Relaxed surfaces of Ca5MgBeMn11P12 (P1)

Miller indices refer to the conventional cell with roughly a = 12.1 Å, b = 7.0 Å, c = 7.9 Å, alpha = 90.0°, beta = 120.8°, gamma = 90.0°. A slab's termination, or an adsorbate's site, needn't be the most stable one. Unless it was free, the lattice is the bulk crystal's, which may come from another functional.

A (10-1) slab (4 Be, 20 Ca, 4 Mg, 44 Mn and 48 P atoms), relaxed in r2SCAN with the first 52 atoms held:
120
Lattice="12.5598 0 0 -4.913 11.6102 0 0 0 30.4374" pbc="T T F"
Mn 9.456 0.675 11.963
Mn 0.72 6.48 11.963
P 1.375 1.893 12.548
P 5.199 7.698 12.548
Ca 4.228 1.369 12.595
Ca 8.052 7.174 12.595
P 7.129 0.869 12.684
P -1.607 6.674 12.684
Mn 10.055 4.444 13.244
Mn 1.318 10.249 13.244
Mn 11.621 2.033 13.271
Mn 2.884 7.838 13.271
P 2.004 5.594 13.818
P 5.827 11.399 13.818
Ca 4.87 5.103 13.882
Ca -3.866 10.908 13.882
P 7.739 4.669 14.065
P -0.997 10.474 14.065
Mn 8.435 0.001 14.554
Mn 6.852 2.412 14.571
Mn -0.302 5.807 14.554
Mn -1.884 8.217 14.571
P -1.131 3.591 15.109
P 2.693 9.396 15.109
Mg 1.693 3.067 15.166
Mg 5.516 8.872 15.166
P 4.44 2.448 15.272
P 8.263 8.253 15.272
Be 3.69 0.347 15.835
Mn 9.071 3.762 15.827
Be 7.513 6.152 15.835
Mn 0.334 9.567 15.827
P 8.149 1.57 16.409
P -0.587 7.375 16.409
P 1.493 0.546 16.472
Ca 11.083 1.031 16.465
P 5.317 6.351 16.472
Ca 2.347 6.836 16.465
Mn 5.786 1.692 17.107
Mn 4.329 4.135 17.052
Mn -2.95 7.497 17.107
Mn 8.153 9.94 17.052
P 8.77 5.332 17.646
P 0.034 11.137 17.646
P 1.997 4.273 17.789
Ca -0.876 4.802 17.77
P 5.82 10.078 17.789
Ca 2.947 10.607 17.77
Mn 1.155 2.081 18.37
Mn 6.476 5.475 18.394
Mn 4.978 7.886 18.37
Mn -2.26 11.28 18.394
P 3.766 3.158 7.583
P 7.59 8.964 7.583
Mn 5.959 4.422 8.386
Mn -2.778 10.227 8.386
Be 2.568 1.645 8.571
Be 6.391 7.45 8.571
P 0.456 1.128 8.695
P 7.116 2.254 8.689
P 4.279 6.933 8.695
P -1.62 8.059 8.689
Ca 9.973 1.62 8.762
Ca 1.236 7.425 8.762
Mn 3.271 4.746 9.282
Mn 7.094 10.551 9.282
Mn 4.858 2.171 9.372
Mn 8.682 7.976 9.372
P 3.747 0.128 9.763
P 7.571 5.933 9.763
P 0.94 4.977 10.048
Ca -1.917 5.534 10.029
P 4.763 10.782 10.048
Ca 1.907 11.339 10.029
Mn 0.141 2.742 10.543
Mn 3.964 8.547 10.543
Mn 1.528 0.314 10.717
Mn 5.352 6.119 10.717
P 4.568 3.883 11.227
P 8.392 9.688 11.227
P 10.343 2.905 11.335
Ca 7.433 3.432 11.295
P 1.607 8.711 11.335
Ca -1.303 9.237 11.295
Mn 2.241 4.071 11.926
Mn 6.065 9.876 11.926
P 5.608 3.254 18.994
P -3.129 9.059 18.994
P 11.393 2.209 19.134
Ca 8.492 2.784 19.063
P 2.657 8.014 19.134
Ca -0.244 8.589 19.063
Mn 3.288 3.368 19.687
Mn 1.81 5.776 19.732
Mn 7.112 9.173 19.687
Mn 5.633 11.581 19.732
Ca 5.311 0.646 20.343
P 2.393 1.185 20.289
Ca 9.134 6.451 20.343
P 6.217 6.99 20.289
P 8.308 0.323 20.624
P -0.429 6.128 20.624
Mn -1.426 3.925 20.921
Mn 2.397 9.73 20.921
Mn 0.033 1.311 21.062
Mn 3.857 7.116 21.062
Ca 6.044 4.466 21.593
P 3.097 4.84 21.643
Ca -2.693 10.271 21.593
P 6.921 10.645 21.643
P 8.834 4.002 21.669
P 0.097 9.807 21.669
Mn 9.83 1.84 22.041
Mn 1.094 7.646 22.041
Mn 0.778 4.856 22.26
Mn 4.602 10.661 22.26
Mg 2.309 2.486 22.516
Mg 6.133 8.291 22.516
P -0.325 2.813 22.841
P 3.498 8.618 22.841

A (10-1) slab (4 Be, 20 Ca, 4 Mg, 44 Mn and 48 P atoms), relaxed in r2SCAN with the first 52 atoms held:
120
Lattice="12.5598 0 0 -4.913 11.6102 0 0 0 30.4374" pbc="T T F"
Mn 9.456 0.675 11.963
Mn 0.72 6.48 11.963
P 1.375 1.893 12.548
P 5.199 7.698 12.548
Ca 4.228 1.369 12.595
Ca 8.052 7.174 12.595
P 7.129 0.869 12.684
P -1.607 6.674 12.684
Mn 10.055 4.444 13.244
Mn 1.318 10.249 13.244
Mn 11.621 2.033 13.271
Mn 2.884 7.838 13.271
P 2.004 5.594 13.818
P 5.827 11.399 13.818
Ca 4.87 5.103 13.882
Ca -3.866 10.908 13.882
P 7.739 4.669 14.065
P -0.997 10.474 14.065
Mn 8.435 0.001 14.554
Mn 6.852 2.412 14.571
Mn -0.302 5.807 14.554
Mn -1.884 8.217 14.571
P -1.131 3.591 15.109
P 2.693 9.396 15.109
Mg 1.693 3.067 15.166
Mg 5.516 8.872 15.166
P 4.44 2.448 15.272
P 8.263 8.253 15.272
Be 3.69 0.347 15.835
Mn 9.071 3.762 15.827
Be 7.513 6.152 15.835
Mn 0.334 9.567 15.827
P 8.149 1.57 16.409
P -0.587 7.375 16.409
P 1.493 0.546 16.472
Ca 11.083 1.031 16.465
P 5.317 6.351 16.472
Ca 2.347 6.836 16.465
Mn 5.786 1.692 17.107
Mn 4.329 4.135 17.052
Mn -2.95 7.497 17.107
Mn 8.153 9.94 17.052
P 8.77 5.332 17.646
P 0.034 11.137 17.646
P 1.997 4.273 17.789
Ca -0.876 4.802 17.77
P 5.82 10.078 17.789
Ca 2.947 10.607 17.77
Mn 1.155 2.081 18.37
Mn 6.476 5.475 18.394
Mn 4.978 7.886 18.37
Mn -2.26 11.28 18.394
P 3.765 3.16 7.584
P 7.589 8.966 7.584
Mn 5.96 4.419 8.384
Mn -2.776 10.224 8.384
Be 2.567 1.647 8.571
Be 6.391 7.452 8.571
P 0.455 1.13 8.696
P 7.118 2.252 8.689
P 4.278 6.935 8.696
P -1.619 8.057 8.689
Ca 9.973 1.62 8.761
Ca 1.236 7.425 8.761
Mn 3.271 4.747 9.282
Mn 7.095 10.552 9.282
Mn 4.858 2.171 9.373
Mn 8.681 7.976 9.373
P 3.747 0.128 9.764
P 7.57 5.933 9.764
P 0.94 4.977 10.049
Ca -1.917 5.534 10.027
P 4.764 10.782 10.049
Ca 1.906 11.339 10.027
Mn 0.14 2.743 10.543
Mn 3.964 8.548 10.543
Mn 1.528 0.314 10.716
Mn 5.352 6.119 10.716
P 4.568 3.883 11.229
P 8.392 9.689 11.229
P 10.343 2.906 11.336
Ca 7.433 3.432 11.293
P 1.607 8.711 11.336
Ca -1.303 9.237 11.293
Mn 2.242 4.071 11.926
Mn 6.065 9.876 11.926
P 5.614 3.259 18.991
P -3.122 9.064 18.991
P 11.394 2.195 19.143
Ca 8.506 2.76 19.104
P 2.658 8 19.143
Ca -0.23 8.565 19.104
Mn 3.309 3.4 19.682
Mn 1.782 5.781 19.734
Mn 7.133 9.206 19.682
Mn 5.605 11.586 19.734
Ca 5.339 0.629 20.291
P 2.394 1.217 20.33
Ca 9.162 6.434 20.291
P 6.217 7.022 20.33
P 8.221 0.25 20.444
P -0.515 6.055 20.444
Mn -1.452 3.902 20.92
Mn 2.371 9.707 20.92
Mn -0.065 1.39 21.161
Mn 3.759 7.195 21.161
Ca 6.036 4.496 21.543
Ca -2.7 10.301 21.543
P 8.802 4.042 21.717
P 3.115 4.887 21.658
P 0.065 9.847 21.717
P 6.938 10.692 21.658
Mn 0.733 5.149 22.256
Mn 4.556 10.954 22.256
Mg 2.118 2.707 22.352
Mg 5.941 8.512 22.352
Mn 9.85 2.008 22.509
Mn 1.113 7.813 22.509
P -0.294 3.017 22.927
P 3.529 8.822 22.927

A (10-1) slab (4 Be, 20 Ca, 4 Mg, 44 Mn and 48 P atoms), relaxed in r2SCAN with the first 54 atoms held:
120
Lattice="12.5598 0 0 -4.913 11.6102 0 0 0 30.5431" pbc="T T F"
Mn 10.567 2.713 12.078
Mn 9.001 5.123 12.051
Mn 1.83 8.518 12.078
Mn 0.264 10.928 12.051
P 9.686 0.468 12.625
P 0.95 6.273 12.625
Ca 3.816 5.782 12.689
Ca 7.639 11.587 12.689
P 6.685 5.349 12.872
P -2.051 11.154 12.872
Mn 7.381 0.681 13.361
Mn 5.798 3.092 13.378
Mn -1.356 6.486 13.361
Mn -2.938 8.897 13.378
P 10.375 4.271 13.916
P 1.639 10.076 13.916
Mg 0.639 3.747 13.973
Mg 4.462 9.552 13.973
P 3.386 3.128 14.079
P 7.209 8.933 14.079
Be 2.636 1.027 14.642
Mn 8.017 4.442 14.634
Be 6.459 6.832 14.642
Mn -0.72 10.247 14.634
P 7.095 2.249 15.216
P -1.641 8.054 15.216
P 0.439 1.226 15.279
Ca 10.029 1.711 15.272
P 4.263 7.031 15.279
Ca 1.293 7.516 15.272
Mn 4.732 2.371 15.914
Mn 3.275 4.815 15.859
Mn 8.555 8.177 15.914
Mn 7.099 10.62 15.859
P 3.893 0.206 16.453
P 7.716 6.011 16.453
P 0.943 4.952 16.596
Ca -1.93 5.482 16.577
P 4.766 10.757 16.596
Ca 1.893 11.287 16.577
Mn 1.599 0.35 17.201
Mn 0.101 2.761 17.177
Mn 5.422 6.155 17.201
Mn 3.924 8.566 17.177
P 4.556 3.944 17.768
P 8.379 9.75 17.768
P 10.324 2.892 17.948
Ca 7.427 3.438 17.88
P 1.587 8.697 17.948
Ca -1.31 9.243 17.88
Mn 9.456 0.675 18.532
Mn 2.232 4.064 18.499
Mn 0.72 6.48 18.532
Mn 6.055 9.869 18.499
P -0.648 1.947 7.551
Ca 9.209 2.389 7.62
P 3.667 7.903 7.58
Mn 5.927 11.544 8.258
Mn 2.08 6.318 8.462
Mn 5.897 8.697 8.466
Mn 1.966 3.088 8.605
P 2.895 0.876 8.775
P -0.151 5.592 8.845
P 6.838 6.519 8.825
P 3.585 11.545 8.795
Ca 5.622 0.226 8.936
Ca 9.584 6.152 8.977
Mn 0.584 0.903 9.317
Mn -0.966 3.397 9.433
Mn 4.54 6.723 9.423
Mn 2.857 9.227 9.373
P 7.264 10.314 9.827
P 3.392 4.659 9.896
P 9.228 3.585 10.168
Ca 6.335 4.179 10.239
P 0.518 9.365 10.189
Ca -2.341 10.02 10.18
Mn -0.293 7.167 10.735
Mn 4.933 10.541 10.731
Mn 8.389 1.38 10.777
Mn 1.099 4.729 10.765
P 0.322 2.518 11.323
Ca 3.182 2.045 11.407
Ca 7.028 7.819 11.415
P 4.162 8.369 11.367
P 6.073 1.556 11.477
P -2.627 7.38 11.484
P 1.351 1.847 19.071
Ca 8.11 7.2 19.085
P 5.217 7.659 19.077
P 7.119 0.872 19.226
Ca 4.209 1.366 19.171
P -1.583 6.72 19.349
Mn 2.915 7.818 19.824
Mn 1.395 10.238 19.847
Mn 11.618 2.031 19.891
Mn 10.17 4.447 19.891
Ca 4.866 5.034 20.389
P 2.012 5.609 20.412
P 5.819 11.441 20.385
Ca -3.891 10.848 20.502
P 7.833 4.577 20.77
P -0.829 10.592 20.903
Mn 6.614 2.465 21.107
Mn 8.384 0 21.232
Mg 1.696 3.162 21.277
Mn -0.329 5.834 21.309
Mg 5.623 9.054 21.293
Mn -1.883 8.27 21.45
P 2.948 9.26 21.734
P 4.244 2.64 21.798
P -1.058 3.505 21.764
Be 8.052 6.332 21.806
P 8.108 8.315 21.849
Be 5.218 0.797 22.156
Mn 9.137 2.847 22.172
Mn 0.601 9.426 22.386
P 7.344 1.249 22.965
Ca 2.204 6.845 22.983
P -0.421 7.427 23.13

A (01-1) slab (6 Be, 30 Ca, 6 Mg, 66 Mn and 72 P atoms), relaxed in r2SCAN with the first 84 atoms held:
180
Lattice="12.5598 0 0 -2.805 18.6024 0 0 0 29.4052" pbc="T T F"
Mn 4.193 0.869 11.991
Mn 1.599 3.954 11.976
Mn -0.939 7.084 12.025
Mn 9.071 10.17 11.991
Mn 6.476 13.256 11.976
Mn 3.938 16.385 12.025
Ca 6.806 3.063 12.194
Ca 4.228 6.154 12.207
Mg 1.693 9.235 12.206
Ca -0.876 12.364 12.194
Ca 9.106 15.455 12.207
Mg 6.57 18.536 12.206
Mn 12.012 2.096 12.354
Mn 9.456 5.245 12.438
Mn 6.852 8.378 12.425
Mn 4.329 11.397 12.354
Mn 1.774 14.546 12.438
Mn -0.83 17.679 12.425
P 9.679 2.788 12.646
P 1.997 12.089 12.646
P 7.129 5.952 12.673
P -0.553 15.253 12.673
P 4.44 8.982 12.781
P 9.317 18.283 12.781
P 3.272 0.146 14.141
P 0.733 3.21 14.133
P 8.149 9.447 14.141
P 5.61 12.511 14.133
P 10.74 6.303 14.199
P 3.058 15.605 14.199
Mn 0.909 0.796 14.424
Mn 10.968 3.885 14.436
Mn 8.435 7.035 14.428
Mn 5.786 10.097 14.424
Mn 3.286 13.186 14.436
Mn 0.752 16.337 14.428
Ca 3.603 3.024 14.617
Ca 1.047 6.086 14.644
Ca 11.083 9.197 14.621
Ca 8.481 12.325 14.617
Ca 5.924 15.387 14.644
Ca 3.401 18.498 14.621
Mn 8.837 2.064 14.795
Mn 6.231 5.191 14.843
Be 3.69 8.295 14.845
Mn 1.155 11.365 14.795
Mn -1.451 14.492 14.843
Be 8.567 17.596 14.845
P 1.493 8.936 15.03
P 6.371 18.237 15.03
P 6.5 2.78 15.11
P 3.916 6 15.107
P -1.182 12.081 15.11
P 8.793 15.302 15.107
P 0.07 0.052 16.528
P 4.947 9.354 16.528
P 10.112 3.204 16.587
P 7.606 6.277 16.582
P 2.429 12.506 16.587
P -0.077 15.578 16.582
Mn 10.335 0.756 16.82
Mn 5.247 6.971 16.835
Mn 2.653 10.057 16.82
Mn -2.435 16.272 16.835
Mn 7.797 3.885 16.869
Mn 0.115 13.186 16.869
Ca 7.86 9.165 17.038
Ca 0.178 18.467 17.038
Ca 0.405 2.955 17.051
Mg 10.429 6.036 17.05
Ca 5.282 12.256 17.051
Mg 2.747 15.337 17.05
Mn 0.506 8.198 17.198
Mn 5.383 17.499 17.198
Mn 5.633 2.046 17.282
Mn 3.029 5.179 17.27
Mn 10.51 11.347 17.282
Mn 7.906 14.48 17.27
P 3.306 2.753 17.517
P 10.733 8.89 17.49
P 8.183 12.054 17.517
P 3.051 18.191 17.49
P 0.616 5.783 17.625
P 5.494 15.084 17.625
P 1.057 6.079 7.847
P 5.934 15.38 7.847
Mn 3.105 5.139 7.909
Mn 7.982 14.44 7.909
Mn 5.606 2.104 7.979
Mn 0.553 8.334 7.993
P 10.921 9.118 8.022
Mn 10.483 11.405 7.979
Mn 5.43 17.635 7.993
P 3.239 18.419 8.022
P 3.408 2.859 8.088
P 8.286 12.16 8.088
P 7.132 3.345 9.33
P 4.559 6.396 9.304
P -0.55 12.646 9.33
P 9.437 15.697 9.304
P 9.692 0.235 9.488
P 2.01 9.537 9.488
Mn 7.397 0.966 9.659
Mn 4.809 4.005 9.698
Mn 2.307 7.141 9.668
Mn -0.285 10.267 9.659
Mn 9.686 13.306 9.698
Mn 7.184 16.442 9.668
Ca 0.005 0.012 9.768
Ca 10.025 3.097 9.761
Ca 7.451 6.211 9.752
Ca 4.883 9.313 9.768
Ca 2.343 12.398 9.761
Ca -0.231 15.512 9.752
Mn 0.121 5.272 9.91
Mn 4.998 14.573 9.91
Be 2.583 2.192 10.014
Mn 10.025 8.365 10.047
Be 7.46 11.494 10.014
Mn 2.342 17.666 10.047
P 0.401 2.834 10.237
P 5.279 12.135 10.237
P 10.315 5.975 10.282
P 7.732 9.183 10.271
P 2.632 15.276 10.282
P 0.05 18.484 10.271
P 6.54 0.177 11.749
P -1.142 9.478 11.749
P 3.898 3.258 11.773
P 1.369 6.401 11.78
P 8.775 12.559 11.773
P 6.246 15.703 11.78
P 6.906 3.105 19.032
P -0.776 12.406 19.032
P 9.475 0.016 19.053
P 4.336 6.26 19.053
P 1.793 9.317 19.053
P 9.213 15.562 19.053
Mn 7.104 0.653 19.284
Mn 4.567 3.818 19.271
Ca 4.671 9.158 19.339
Mn -0.578 9.954 19.284
Mn 9.444 13.12 19.271
Ca 9.548 18.46 19.339
Ca 9.775 2.934 19.396
Be -0.392 4.894 19.39
Ca 7.305 6.001 19.402
Mn 1.914 6.859 19.441
Ca 2.093 12.235 19.396
Be 4.486 14.195 19.39
Ca -0.378 15.303 19.402
Mn 6.791 16.16 19.441
Mn 9.833 8.103 19.59
Mn 2.15 17.404 19.59
Mn 2.299 1.954 19.686
Mn 7.177 11.256 19.686
P 10.181 5.719 19.784
P 2.499 15.02 19.784
P 0.013 2.768 19.944
P 4.89 12.069 19.944
P 7.473 8.842 20
P -0.209 18.143 20
Mn -0.666 6.759 21.041
Mn 4.211 16.06 21.041
Mn 1.382 4.309 21.077
Mn 6.259 13.611 21.077
Mn 4.001 0.728 21.507
Mg 6.269 2.584 21.477
P 3.606 3.077 21.463
P 11.112 9.169 21.467
Mn 8.879 10.029 21.507
Mg -1.413 11.885 21.477
P 8.483 12.378 21.463
P 3.43 18.471 21.467
Ca 4.161 5.754 21.836
Ca 1.274 9.24 21.845
Ca 9.039 15.055 21.836
Ca 6.151 18.542 21.845
P 1.554 6.54 21.905
P 6.431 15.841 21.905

A (001) slab (4 Be, 20 Ca, 4 Mg, 44 Mn and 48 P atoms, net moment 2.6 μB), relaxed in r2SCAN with the first 42 atoms held:
120
Lattice="13.9022 0 0 -6.8963 12.0636 0 0 0 28.522" pbc="T T F"
Mn -5.728 10.058 11.739
Mn 1.223 10.058 11.739
Mn 1.182 6.055 11.765
Mn 8.133 6.055 11.765
Mn -2.268 8.062 11.754
Mn 4.683 8.062 11.754
P 2.313 0.017 12.415
P 9.264 0.017 12.415
P -1.151 2.013 12.455
P 5.8 2.013 12.455
P 2.338 4.051 12.504
P 9.289 4.051 12.504
P -1.178 6.024 12.504
P 5.774 6.024 12.504
P -4.574 8.015 12.517
P 2.377 8.015 12.517
P -1.115 10.098 12.465
P 5.836 10.098 12.465
Ca 0.005 0.037 14.262
Ca 6.956 0.037 14.262
Ca 3.469 2.036 14.259
Ca 10.42 2.036 14.259
Ca -0.011 4.026 14.267
Ca 6.94 4.026 14.267
Mg 3.493 6.026 14.263
Mg 10.444 6.026 14.263
Ca 0.049 8.031 14.275
Ca 7 8.031 14.275
Ca -3.423 10.075 14.263
Ca 3.529 10.075 14.263
P 4.486 4.078 16.039
P 11.438 4.078 16.039
P 1.278 5.933 16.048
P 8.229 5.933 16.048
P -2.284 8.028 16.009
P 4.667 8.028 16.009
P 4.647 0.028 16.062
P 11.598 0.028 16.062
P 1.205 2.127 16.103
P 8.156 2.127 16.103
P 1.197 10.062 16.064
P 8.148 10.062 16.064
Ca -3.408 6.015 7.606
Ca 0.093 8.057 7.603
Ca 7.046 8.102 7.603
Ca 3.505 10.087 7.599
Ca 13.726 0.014 7.683
Ca -0.047 3.959 7.707
Ca 7.056 4.029 7.692
Ca 3.572 6.09 7.657
Ca -3.423 10.039 7.673
Ca -0.001 12.024 7.717
Mg 10.484 2.046 7.861
P 4.717 4.069 9.24
P 4.499 0.005 9.285
P 1.199 1.902 9.266
P 8.175 1.913 9.316
P -2.303 4.032 9.345
P 1.198 5.987 9.282
P 8.161 6.041 9.299
P -2.235 8.035 9.296
P 4.717 8.089 9.296
P 1.249 10.149 9.35
P -5.72 10.182 9.329
P 11.404 0 9.356
Mn 5.75 1.994 10.009
Mn 12.744 1.955 10.04
Mn 2.403 3.931 10.021
Mn 2.339 8.04 10.048
Be 2.316 0.043 10.061
Mn 9.301 3.999 10.078
Mn -1.113 6.033 10.125
Mn 5.845 6.056 10.114
Mn -4.608 8.066 10.055
Mn -1.117 10.084 10.097
Mn 5.838 10.104 10.11
Be 2.349 12.056 10.135
Mn 4.587 0.036 11.693
Mn 11.539 0.041 11.744
Mn 1.159 2.031 11.698
Mn 8.104 2.031 11.735
Mn 4.623 4.036 11.737
Mn 11.576 4.024 11.783
Mn -1.166 2.098 16.735
Be 9.249 4.004 16.748
Mn -1.116 6.011 16.729
Mn 5.829 5.981 16.697
Mn -4.581 8.02 16.705
Mn -1.144 10.036 16.747
Mn 2.299 0.035 16.767
Mn 9.262 0.023 16.805
Mn 5.77 2.088 16.754
Be 2.309 4.03 16.813
Mn 2.387 8.035 16.783
Mn 5.82 10.06 16.805
Mn 8.207 5.991 18.35
Mn 4.651 0.036 18.53
Mn 11.695 0.138 18.549
Mn 8.07 2.015 18.55
Mn 1.184 2.092 18.496
Mn 4.61 4.084 18.532
Mn 11.53 4.138 18.509
Mn 1.213 6.095 18.503
Mn 4.737 7.93 18.522
Mn -2.331 8.016 18.51
Mn 1.091 10.103 18.54
Mn -5.659 10.061 18.63
P 2.241 4.054 19.039
P 9.121 4.075 19.002
P 2.364 0.111 19.121
P 5.759 2.049 19.123
P -1.093 2.17 19.103
P 6.055 5.978 19.057
P -1.084 6.096 19.091
P 9.253 7.857 19.082
P -1.231 10.029 19.128
P 9.301 0.034 19.211
P 2.364 8.086 19.194
P 5.843 10.049 19.199
Mg 3.535 10.077 20.155

A (100) slab (4 Be, 20 Ca, 4 Mg, 44 Mn and 48 P atoms), relaxed in r2SCAN with the first 68 atoms held:
120
Lattice="7.8622 0 0 -0.0216 13.9022 0 0 0 35.6628" pbc="T T F"
Mn 1.58 2.325 12.247
Mn 1.569 9.276 12.247
P 2.207 4.632 12.678
P 6.3 5.819 12.741
P 2.196 11.583 12.678
P 6.289 12.77 12.741
Mn 6.963 1.197 13.136
Mn 6.952 8.148 13.136
Ca 3.731 0.012 13.566
Ca 3.721 6.963 13.566
Mn 0.554 5.825 13.975
Mn 0.543 12.776 13.975
P 1.18 1.234 14.38
P 1.169 8.185 14.38
P 5.214 2.347 14.459
P 5.203 9.298 14.459
Mn 5.864 4.642 14.862
Mn 5.853 11.593 14.862
Mg 2.688 3.517 15.281
Mg 2.677 10.468 15.281
Mn 7.341 2.384 15.701
Mn 7.331 9.335 15.701
P 0.162 4.668 16.074
P 0.151 11.62 16.074
P 4.168 5.735 16.277
P 4.157 12.686 16.277
Mn 4.81 1.178 16.574
Mn 4.799 8.13 16.574
Ca 1.67 0.068 17
Ca 1.659 7.019 17
Mn 6.296 5.832 17.402
Mn 6.286 12.783 17.402
P 6.942 1.204 17.798
P 6.931 8.155 17.798
P 3.214 2.524 17.865
P 3.203 9.476 17.865
Be 3.851 4.692 18.298
Be 3.84 11.643 18.298
Ca 0.636 3.538 18.704
Ca 0.625 10.489 18.704
Mn 5.271 2.419 19.093
Mn 5.261 9.37 19.093
P 5.879 4.69 19.491
P 5.868 11.641 19.491
P 2.262 5.804 19.572
P 2.251 12.755 19.572
Mn 2.849 1.227 19.985
Mn 2.838 8.178 19.985
Ca 7.481 0.049 20.422
Ca 7.47 7 20.422
Mn 4.258 5.832 20.881
Mn 4.248 12.784 20.881
P 4.909 1.22 21.219
P 4.899 8.171 21.219
P 1.156 2.361 21.353
P 1.145 9.312 21.353
Mn 1.781 4.718 21.734
Mn 1.77 11.669 21.734
Ca 6.437 3.53 22.161
Ca 6.427 10.481 22.161
Mn 3.253 2.37 22.601
Mn 3.242 9.321 22.601
P 3.88 4.678 23.033
P 3.869 11.629 23.033
P 0.111 5.864 23.096
P 0.1 12.815 23.096
Mn 0.774 1.242 23.491
Mn 0.763 8.193 23.491
P 1.485 2.595 7.632
P 1.474 9.546 7.632
Ca 6.904 3.658 8.399
Ca 6.894 10.609 8.399
Be 2.02 4.465 8.462
Be 2.009 11.416 8.462
Mn 3.444 2.5 8.834
Mn 3.433 9.451 8.834
P 4.201 4.712 9.056
P 4.19 11.663 9.056
P 0.544 5.836 9.263
P 0.533 12.787 9.263
Mn 1.157 1.22 9.588
Mn 1.147 8.171 9.588
Ca 5.809 6.913 10.135
Ca 5.798 13.864 10.135
Mn 2.594 5.807 10.524
Mn 2.583 12.758 10.524
P 3.258 1.166 10.849
P 3.247 8.117 10.849
P 7.316 2.323 10.989
P 7.306 9.274 10.989
Mn 0.114 4.676 11.396
Mn 0.103 11.627 11.396
Ca 4.759 3.493 11.781
Ca 4.748 10.444 11.781
Ca 5.408 0.054 23.942
Ca 5.397 7.005 23.942
Mn 2.209 5.861 24.338
Mn 2.198 12.812 24.338
P 2.868 1.269 24.751
P 2.858 8.22 24.751
P 6.848 2.39 24.883
P 6.837 9.341 24.883
Mn 7.568 4.65 25.219
Mn 7.557 11.601 25.219
Mg 4.346 3.709 25.412
Mg 4.335 10.66 25.412
Mn 1.19 2.343 26.201
Mn 1.179 9.294 26.201
P 1.884 4.611 26.419
P 1.873 11.562 26.419
P 5.832 5.689 26.624
P 5.821 12.64 26.624
Mn 6.696 0.991 26.846
Mn 6.686 7.943 26.846
Ca 3.243 6.873 27.318
Ca 3.232 13.824 27.318
Mn 0.166 5.773 27.669
Mn 0.155 12.724 27.669
P 0.791 1.012 28.175
P 0.78 7.963 28.175
